Relaxed structures: Pm-3m BaSnO3(100) on I4/mmm Ca4As2O(001)

5 cells of BaSnO3(100) on 4 of Ca4As2O(001), with [02-1] along [010]; the film is strained by −1.7% and −1.7% in the plane and +1.3% along its normal. The learned potential PET-MAD placed the film on the substrate, for up to three pairs of terminations. DFT then relaxed up to 6 Å on each side of the interface, with the rest of the substrate held and the rest of the film rigid, and the same atoms of each slab alone.

The interface (24 As, 25 Ba, 48 Ca, 87 O and 25 Sn atoms), relaxed in r2SCAN+rVV10:
209
Lattice="9.0607 0 0 0 9.0607 0 0 0 56" pbc="T T F"
Ca 0.002 0.004 7.169
Ca 4.532 0.004 7.169
Ca 0.002 4.535 7.169
Ca 4.532 4.535 7.169
As 2.263 2.263 7.575
As 6.793 2.263 7.575
As 2.263 6.793 7.575
As 6.793 6.793 7.575
O -0.001 4.529 9.64
O 4.53 4.529 9.64
O -0.001 9.06 9.64
O 4.53 9.06 9.64
Ca 2.263 0 9.687
Ca 6.793 0 9.687
Ca 4.527 2.265 9.69
Ca 9.058 2.265 9.69
Ca 2.263 4.531 9.687
Ca 6.793 4.531 9.687
Ca 4.527 6.795 9.69
Ca 9.058 6.795 9.69
As 2.265 2.265 11.788
As 6.795 2.265 11.788
As 2.265 6.795 11.788
As 6.795 6.795 11.788
Ca 0 0 12.317
Ca 4.53 0 12.317
Ca 0 4.53 12.317
Ca 4.53 4.53 12.317
Ca 2.265 2.265 14.733
Ca 6.795 2.265 14.733
Ca 2.265 6.795 14.733
Ca 6.795 6.795 14.733
As 0 0 15.262
As 4.53 0 15.262
As 0 4.53 15.262
As 4.53 4.53 15.262
Ca 2.265 0 17.364
Ca 6.795 0 17.364
Ca 0 2.265 17.364
O 2.265 2.265 17.364
Ca 4.53 2.265 17.364
O 6.795 2.265 17.364
Ca 2.265 4.53 17.364
Ca 6.795 4.53 17.364
Ca 0 6.795 17.364
O 2.265 6.795 17.364
Ca 4.53 6.795 17.364
O 6.795 6.795 17.364
As 0 0 19.467
As 4.53 0 19.467
As 0 4.53 19.467
As 4.53 4.53 19.467
Ca 2.265 2.265 19.996
Ca 6.795 2.265 19.996
Ca 2.265 6.795 19.996
Ca 6.795 6.795 19.996
Ca 0 0 22.412
Ca 4.53 0 22.412
Ca 0 4.53 22.412
Ca 4.53 4.53 22.412
As 2.265 2.265 22.941
As 6.795 2.265 22.941
As 2.265 6.795 22.941
As 6.795 6.795 22.941
O 9.054 -0.001 24.635
O 4.535 4.527 24.629
O 0.001 4.526 24.742
O 4.529 0.007 24.801
Ca 2.264 4.701 24.945
Ca 2.241 8.93 24.934
Ca 6.821 0.132 25.015
Ca 0.177 2.264 25.02
Ca 6.799 4.322 25.001
Ca 4.671 6.768 24.957
Ca 8.858 6.784 24.995
Ca 4.429 2.299 25.114
As 6.465 6.038 27.21
As 2.723 3.264 27.312
As 1.41 7.277 27.28
As 7.596 1.907 27.353
Ca 0.102 4.524 28.275
Ca 3.764 6.206 28.533
Ca 1.787 0.89 28.589
Ca 7.466 8.267 28.608
Sn 2.856 3.551 29.949
Sn 6.443 5.459 29.914
O 5.505 7.329 29.929
O 0.138 0.045 30.014
Sn 8.129 1.909 29.964
O 0.965 2.686 30.025
O 1.878 5.37 30.012
O 8.246 6.466 30.042
Sn 1.058 7.233 30.01
O 2.921 8.117 29.95
O 4.577 4.66 30.137
O 3.581 1.665 30.166
O 7.507 3.806 30.2
Sn 4.644 0.024 30.299
O 6.469 0.767 30.284
O 8.247 1.841 32.141
O 2.818 3.604 32.123
Ba 0.123 4.541 32.143
O 6.421 5.527 32.127
O 1.065 7.275 32.121
Ba 1.837 0.948 32.212
Ba 5.552 2.804 32.161
Ba 3.728 6.298 32.212
Ba 7.399 8.146 32.223
O 4.586 8.994 32.272
O 0.087 0.005 34.237
O 6.434 0.929 34.25
Sn 8.241 1.833 34.23
O 1.001 2.728 34.248
Sn 2.819 3.627 34.231
O 7.338 3.646 34.231
O 4.635 4.539 34.227
O 1.935 5.45 34.239
Sn 6.45 5.461 34.227
O 8.279 6.345 34.24
Sn 1.021 7.258 34.244
Sn 4.627 0.012 34.292
O 3.725 1.825 34.252
O 5.546 7.264 34.294
O 2.81 8.173 34.295
O 4.631 0.013 36.331
Ba 1.913 0.919 36.331
O 8.256 1.826 36.331
Ba 5.537 2.732 36.331
O 2.819 3.638 36.331
Ba 0.101 4.544 36.331
O 6.444 5.45 36.331
Ba 3.725 6.356 36.331
O 1.007 7.262 36.331
Ba 7.35 8.168 36.331
O 0.101 0.013 38.419
Sn 4.631 0.013 38.419
O 6.444 0.919 38.419
O 3.725 1.826 38.419
Sn 8.256 1.826 38.419
O 1.007 2.732 38.419
Sn 2.819 3.638 38.419
O 7.35 3.638 38.419
O 4.631 4.544 38.419
O 1.913 5.45 38.419
Sn 6.444 5.45 38.419
O 8.256 6.356 38.419
Sn 1.007 7.262 38.419
O 5.537 7.262 38.419
O 2.819 8.168 38.419
O 4.631 0.013 40.507
Ba 1.913 0.919 40.507
O 8.256 1.826 40.507
Ba 5.537 2.732 40.507
O 2.819 3.638 40.507
Ba 0.101 4.544 40.507
O 6.444 5.45 40.507
Ba 3.725 6.356 40.507
O 1.007 7.262 40.507
Ba 7.35 8.168 40.507
O 0.101 0.013 42.596
Sn 4.631 0.013 42.596
O 6.444 0.919 42.596
O 3.725 1.826 42.596
Sn 8.256 1.826 42.596
O 1.007 2.732 42.596
Sn 2.819 3.638 42.596
O 7.35 3.638 42.596
O 4.631 4.544 42.596
O 1.913 5.45 42.596
Sn 6.444 5.45 42.596
O 8.256 6.356 42.596
Sn 1.007 7.262 42.596
O 5.537 7.262 42.596
O 2.819 8.168 42.596
O 4.63 0.013 44.679
Ba 1.913 0.917 44.655
O 8.254 1.825 44.679
Ba 5.537 2.729 44.655
O 2.818 3.637 44.679
Ba 0.101 4.541 44.655
O 6.442 5.449 44.679
Ba 3.725 6.353 44.655
O 1.006 7.261 44.679
Ba 7.349 8.165 44.655
O 0.101 0.011 46.753
Sn 4.631 0.011 46.773
O 6.443 0.917 46.754
O 3.725 1.823 46.753
Sn 8.256 1.823 46.773
O 1.006 2.73 46.754
Sn 2.819 3.635 46.773
O 7.349 3.635 46.753
O 4.631 4.542 46.754
O 1.913 5.447 46.753
Sn 6.444 5.447 46.773
O 8.255 6.354 46.754
Sn 1.007 7.259 46.773
O 5.537 7.259 46.753
O 2.818 8.166 46.754
Ba 1.915 0.917 48.734
Ba 5.539 2.729 48.734
Ba 0.103 4.541 48.734
Ba 3.727 6.353 48.734
Ba 7.351 8.165 48.734
O 4.628 0.009 48.833
O 8.253 1.821 48.833
O 2.816 3.633 48.833
O 6.44 5.445 48.833
O 1.004 7.257 48.833

The strained slab of Pm-3m BaSnO3(100) alone (25 Ba, 75 O and 25 Sn atoms), relaxed in r2SCAN+rVV10:
125
Lattice="9.0607 0 0 0 9.0607 0 0 0 32" pbc="T T F"
O 0.106 0.005 6.637
O 6.449 0.912 6.637
O 3.73 1.818 6.637
O 1.012 2.724 6.637
O 7.355 3.63 6.637
O 4.636 4.536 6.637
O 1.918 5.442 6.637
O 8.261 6.348 6.637
O 5.543 7.254 6.637
O 2.824 8.16 6.637
Sn 4.636 0.006 6.672
Sn 8.261 1.818 6.672
Sn 2.824 3.63 6.672
Sn 6.449 5.442 6.672
Sn 1.012 7.254 6.672
O 4.636 0.006 8.709
Ba 1.919 0.912 8.666
O 8.261 1.818 8.709
Ba 5.543 2.724 8.666
O 2.824 3.63 8.709
Ba 0.107 4.536 8.666
O 6.449 5.442 8.709
Ba 3.731 6.348 8.666
O 1.012 7.255 8.709
Ba 7.355 8.161 8.666
O 0.106 0.007 10.786
Sn 4.637 0.007 10.795
O 6.449 0.913 10.786
O 3.731 1.819 10.786
Sn 8.261 1.819 10.795
O 1.012 2.725 10.786
Sn 2.825 3.631 10.795
O 7.355 3.631 10.786
O 4.637 4.537 10.786
O 1.918 5.443 10.786
Sn 6.449 5.443 10.795
O 8.261 6.349 10.786
Sn 1.012 7.255 10.795
O 5.543 7.255 10.786
O 2.824 8.161 10.786
O 4.637 0.007 12.871
Ba 1.919 0.913 12.871
O 8.261 1.82 12.871
Ba 5.543 2.725 12.871
O 2.825 3.632 12.871
Ba 0.106 4.538 12.871
O 6.449 5.444 12.871
Ba 3.731 6.35 12.871
O 1.012 7.256 12.871
Ba 7.355 8.162 12.871
O 0.106 0.007 14.96
Sn 4.637 0.007 14.96
O 6.449 0.913 14.96
O 3.731 1.82 14.96
Sn 8.261 1.82 14.96
O 1.012 2.725 14.96
Sn 2.825 3.632 14.96
O 7.355 3.632 14.96
O 4.637 4.538 14.96
O 1.919 5.444 14.96
Sn 6.449 5.444 14.96
O 8.261 6.35 14.96
Sn 1.012 7.256 14.96
O 5.543 7.256 14.96
O 2.825 8.162 14.96
O 4.637 0.007 17.048
Ba 1.919 0.913 17.048
O 8.261 1.82 17.048
Ba 5.543 2.725 17.048
O 2.825 3.632 17.048
Ba 0.106 4.538 17.048
O 6.449 5.444 17.048
Ba 3.731 6.35 17.048
O 1.012 7.256 17.048
Ba 7.355 8.162 17.048
O 0.106 0.007 19.136
Sn 4.637 0.007 19.136
O 6.449 0.913 19.136
O 3.731 1.82 19.136
Sn 8.261 1.82 19.136
O 1.012 2.725 19.136
Sn 2.825 3.632 19.136
O 7.355 3.632 19.136
O 4.637 4.538 19.136
O 1.919 5.444 19.136
Sn 6.449 5.444 19.136
O 8.261 6.35 19.136
Sn 1.012 7.256 19.136
O 5.543 7.256 19.136
O 2.825 8.162 19.136
O 4.635 0.006 21.22
Ba 1.918 0.911 21.195
O 8.259 1.819 21.22
Ba 5.542 2.723 21.195
O 2.823 3.631 21.22
Ba 0.106 4.535 21.195
O 6.447 5.443 21.22
Ba 3.73 6.347 21.195
O 1.011 7.255 21.22
Ba 7.354 8.159 21.195
O 0.106 0.005 23.294
Sn 4.637 0.005 23.314
O 6.448 0.911 23.295
O 3.73 1.817 23.294
Sn 8.261 1.817 23.314
O 1.012 2.724 23.295
Sn 2.825 3.629 23.314
O 7.354 3.629 23.294
O 4.636 4.536 23.295
O 1.918 5.441 23.294
Sn 6.449 5.441 23.314
O 8.26 6.348 23.295
Sn 1.012 7.253 23.314
O 5.542 7.253 23.294
O 2.824 8.16 23.295
Ba 1.92 0.911 25.275
Ba 5.544 2.723 25.275
Ba 0.108 4.535 25.275
Ba 3.732 6.347 25.275
Ba 7.356 8.159 25.275
O 4.634 0.003 25.374
O 8.258 1.815 25.374
O 2.821 3.627 25.374
O 6.446 5.439 25.374
O 1.009 7.251 25.374

The interface (24 As, 25 Ba, 48 Ca, 87 O and 25 Sn atoms), relaxed in r2SCAN+rVV10:
209
Lattice="9.0607 0 0 0 9.0607 0 0 0 56" pbc="T T F"
Ca 0.002 0.004 7.108
Ca 4.532 0.004 7.108
Ca 0.002 4.535 7.108
Ca 4.532 4.535 7.108
As 2.263 2.263 7.514
As 6.793 2.263 7.514
As 2.263 6.793 7.514
As 6.793 6.793 7.514
Ca 2.263 0 9.626
Ca 6.793 0 9.626
Ca 4.527 2.265 9.629
Ca 9.058 2.265 9.629
O -0.001 4.529 9.579
Ca 2.263 4.531 9.626
O 4.53 4.529 9.579
Ca 6.793 4.531 9.626
Ca 4.527 6.795 9.629
Ca 9.058 6.795 9.629
O -0.001 9.06 9.579
O 4.53 9.06 9.579
As 2.265 2.265 11.727
As 6.795 2.265 11.727
As 2.265 6.795 11.727
As 6.795 6.795 11.727
Ca 0 0 12.256
Ca 4.53 0 12.256
Ca 0 4.53 12.256
Ca 4.53 4.53 12.256
Ca 2.265 2.265 14.671
Ca 6.795 2.265 14.671
Ca 2.265 6.795 14.671
Ca 6.795 6.795 14.671
As 0 0 15.201
As 4.53 0 15.201
As 0 4.53 15.201
As 4.53 4.53 15.201
Ca 2.265 0 17.303
Ca 6.795 0 17.303
Ca 0 2.265 17.303
O 2.265 2.265 17.303
Ca 4.53 2.265 17.303
O 6.795 2.265 17.303
Ca 2.265 4.53 17.303
Ca 6.795 4.53 17.303
Ca 0 6.795 17.303
O 2.265 6.795 17.303
Ca 4.53 6.795 17.303
O 6.795 6.795 17.303
As 0 0 19.406
As 4.53 0 19.406
As 0 4.53 19.406
As 4.53 4.53 19.406
Ca 2.265 2.265 19.935
Ca 6.795 2.265 19.935
Ca 2.265 6.795 19.935
Ca 6.795 6.795 19.935
Ca 0 0 22.35
Ca 4.53 0 22.35
Ca 0 4.53 22.35
Ca 4.53 4.53 22.35
As 2.265 2.265 22.88
As 6.795 2.265 22.88
As 2.265 6.795 22.88
As 6.795 6.795 22.88
O 4.553 0.05 24.944
Ca 9.032 2.236 24.903
Ca 4.552 2.309 24.899
Ca 2.226 4.562 24.899
O 4.483 4.565 24.926
Ca 2.3 9.042 24.903
O 9.03 4.494 24.961
O 0.04 9.042 24.981
Ca 6.755 4.568 25.065
Ca 4.559 6.835 25.073
Ca 9.022 6.768 25.071
Ca 6.822 9.03 25.08
As 2.258 2.292 27.001
As 6.799 2.267 27.075
As 2.25 6.822 27.075
As 6.789 6.784 27.213
Ca 4.636 0.584 27.725
Ca 8.912 4.035 27.697
Ca 3.959 4.693 27.732
Ca 0.509 8.968 27.689
O 4.825 1.174 30.016
O 8.697 3.478 30.016
O 3.382 4.917 30.019
O 1.079 8.788 30.014
Ba 7.496 0.479 30.203
Ba 6.04 4.192 30.201
Ba 0.368 6.129 30.198
Ba 4.078 7.585 30.206
Ba 2.225 2.323 30.251
O 6.752 6.869 30.306
O 6.757 2.333 32.029
O 2.227 6.858 32.03
Sn 4.921 1.395 32.14
Sn 8.595 3.266 32.141
Sn 3.163 5.021 32.142
Sn 1.292 8.695 32.14
O 3.104 0.489 32.176
O 0.386 1.452 32.176
O 4.066 3.206 32.18
O 1.35 4.17 32.179
O 7.661 5.032 32.269
O 4.926 5.956 32.274
Sn 6.756 6.864 32.28
O 8.589 7.764 32.276
O 5.853 8.694 32.281
Ba 7.667 0.539 34.292
O 4.947 1.449 34.253
Ba 2.227 2.331 34.293
O 8.565 3.215 34.252
Ba 5.846 4.124 34.291
O 3.11 5.052 34.253
Ba 0.434 5.951 34.291
O 6.757 6.86 34.304
Ba 4.019 7.772 34.292
O 1.344 8.671 34.252
O 3.132 0.519 36.35
O 0.414 1.425 36.35
Sn 4.945 1.425 36.35
O 6.757 2.331 36.35
O 4.039 3.237 36.35
Sn 8.569 3.237 36.35
O 1.32 4.143 36.35
Sn 3.132 5.049 36.35
O 7.663 5.049 36.35
O 4.945 5.955 36.35
O 2.227 6.862 36.35
Sn 6.757 6.862 36.35
O 8.569 7.768 36.35
Sn 1.32 8.674 36.35
O 5.851 8.674 36.35
Ba 7.663 0.519 38.438
O 4.945 1.425 38.438
Ba 2.227 2.331 38.438
O 8.569 3.237 38.438
Ba 5.851 4.143 38.438
O 3.132 5.049 38.438
Ba 0.414 5.955 38.438
O 6.757 6.862 38.438
Ba 4.039 7.768 38.438
O 1.32 8.674 38.438
O 3.132 0.519 40.526
O 0.414 1.425 40.526
Sn 4.945 1.425 40.526
O 6.757 2.331 40.526
O 4.039 3.237 40.526
Sn 8.569 3.237 40.526
O 1.32 4.143 40.526
Sn 3.132 5.049 40.526
O 7.663 5.049 40.526
O 4.945 5.955 40.526
O 2.227 6.862 40.526
Sn 6.757 6.862 40.526
O 8.569 7.768 40.526
Sn 1.32 8.674 40.526
O 5.851 8.674 40.526
Ba 7.663 0.519 42.614
O 4.945 1.425 42.614
Ba 2.227 2.331 42.614
O 8.569 3.237 42.614
Ba 5.851 4.143 42.614
O 3.132 5.049 42.614
Ba 0.414 5.955 42.614
O 6.757 6.862 42.614
Ba 4.039 7.768 42.614
O 1.32 8.674 42.614
O 3.132 0.519 44.698
O 0.415 1.424 44.696
Sn 4.945 1.424 44.691
O 6.757 2.331 44.698
O 4.039 3.236 44.696
Sn 8.569 3.236 44.691
O 1.32 4.143 44.698
Sn 3.133 5.048 44.691
O 7.663 5.049 44.696
O 4.945 5.955 44.698
O 2.227 6.861 44.696
Sn 6.757 6.86 44.691
O 8.569 7.767 44.698
Sn 1.321 8.672 44.691
O 5.851 8.673 44.696
Ba 7.663 0.515 46.828
O 4.943 1.423 46.776
Ba 2.227 2.327 46.828
O 8.568 3.235 46.776
Ba 5.851 4.139 46.828
O 3.131 5.047 46.776
Ba 0.415 5.952 46.828
O 6.755 6.859 46.776
Ba 4.039 7.764 46.828
O 1.319 8.671 46.776
Sn 4.944 1.422 48.822
Sn 8.569 3.234 48.822
Sn 3.132 5.046 48.822
Sn 6.756 6.858 48.822
Sn 1.32 8.67 48.822
O 3.133 0.514 48.858
O 0.413 1.421 48.859
O 6.758 2.326 48.858
O 4.037 3.233 48.859
O 1.321 4.138 48.858
O 7.662 5.045 48.859
O 4.945 5.951 48.858
O 2.225 6.857 48.859
O 8.57 7.763 48.858
O 5.85 8.67 48.859

The strained slab of Pm-3m BaSnO3(100) alone (25 Ba, 75 O and 25 Sn atoms), relaxed in r2SCAN+rVV10:
125
Lattice="9.0607 0 0 0 9.0607 0 0 0 32" pbc="T T F"
O 4.933 1.444 6.628
O 8.557 3.257 6.628
O 3.121 5.069 6.628
O 6.745 6.881 6.628
O 1.309 8.693 6.628
Ba 7.652 0.538 6.731
Ba 2.216 2.351 6.731
Ba 5.84 4.163 6.731
Ba 0.404 5.975 6.731
Ba 4.028 7.787 6.731
O 3.121 0.539 8.709
O 0.403 1.445 8.709
Sn 4.933 1.445 8.683
O 6.745 2.351 8.709
O 4.027 3.257 8.709
Sn 8.558 3.257 8.683
O 1.309 4.163 8.709
Sn 3.121 5.069 8.683
O 7.652 5.069 8.709
O 4.933 5.975 8.709
O 2.215 6.881 8.709
Sn 6.746 6.881 8.683
O 8.558 7.787 8.709
Sn 1.309 8.693 8.683
O 5.839 8.693 8.709
Ba 7.652 0.539 10.799
O 4.933 1.445 10.783
Ba 2.215 2.351 10.799
O 8.558 3.257 10.783
Ba 5.84 4.163 10.799
O 3.121 5.07 10.783
Ba 0.403 5.975 10.799
O 6.745 6.882 10.783
Ba 4.028 7.788 10.799
O 1.309 8.694 10.783
O 3.122 0.54 12.864
O 0.403 1.446 12.864
Sn 4.934 1.446 12.864
O 6.746 2.352 12.864
O 4.028 3.258 12.864
Sn 8.558 3.258 12.864
O 1.309 4.164 12.864
Sn 3.122 5.07 12.864
O 7.652 5.07 12.864
O 4.934 5.976 12.864
O 2.216 6.882 12.864
Sn 6.746 6.882 12.864
O 8.558 7.788 12.864
Sn 1.309 8.694 12.864
O 5.84 8.694 12.864
Ba 7.652 0.54 14.952
O 4.934 1.446 14.952
Ba 2.216 2.352 14.952
O 8.558 3.258 14.952
Ba 5.84 4.164 14.952
O 3.122 5.07 14.952
Ba 0.403 5.976 14.952
O 6.746 6.882 14.952
Ba 4.028 7.788 14.952
O 1.309 8.694 14.952
O 3.122 0.54 17.041
O 0.403 1.446 17.041
Sn 4.934 1.446 17.041
O 6.746 2.352 17.041
O 4.028 3.258 17.041
Sn 8.558 3.258 17.041
O 1.309 4.164 17.041
Sn 3.122 5.07 17.041
O 7.652 5.07 17.041
O 4.934 5.976 17.041
O 2.216 6.882 17.041
Sn 6.746 6.882 17.041
O 8.558 7.788 17.041
Sn 1.309 8.694 17.041
O 5.84 8.694 17.041
Ba 7.652 0.54 19.129
O 4.934 1.446 19.129
Ba 2.216 2.352 19.129
O 8.558 3.258 19.129
Ba 5.84 4.164 19.129
O 3.122 5.07 19.129
Ba 0.403 5.976 19.129
O 6.746 6.882 19.129
Ba 4.028 7.788 19.129
O 1.309 8.694 19.129
O 3.121 0.539 21.212
O 0.404 1.445 21.211
Sn 4.934 1.445 21.206
O 6.746 2.352 21.212
O 4.028 3.257 21.211
Sn 8.558 3.257 21.206
O 1.309 4.164 21.212
Sn 3.122 5.069 21.206
O 7.652 5.069 21.211
O 4.934 5.976 21.212
O 2.216 6.881 21.211
Sn 6.746 6.881 21.206
O 8.558 7.788 21.212
Sn 1.31 8.693 21.206
O 5.84 8.694 21.211
Ba 7.652 0.536 23.343
O 4.932 1.443 23.291
Ba 2.216 2.348 23.343
O 8.557 3.256 23.291
Ba 5.84 4.16 23.343
O 3.12 5.068 23.291
Ba 0.404 5.973 23.343
O 6.744 6.88 23.291
Ba 4.028 7.785 23.343
O 1.308 8.692 23.291
Sn 4.933 1.443 25.337
Sn 8.558 3.255 25.337
Sn 3.121 5.067 25.337
Sn 6.745 6.879 25.337
Sn 1.309 8.691 25.337
O 3.122 0.535 25.372
O 0.402 1.442 25.374
O 6.747 2.347 25.372
O 4.027 3.254 25.374
O 1.31 4.159 25.372
O 7.651 5.066 25.374
O 4.934 5.971 25.372
O 2.214 6.878 25.374
O 8.559 7.784 25.372
O 5.839 8.691 25.374
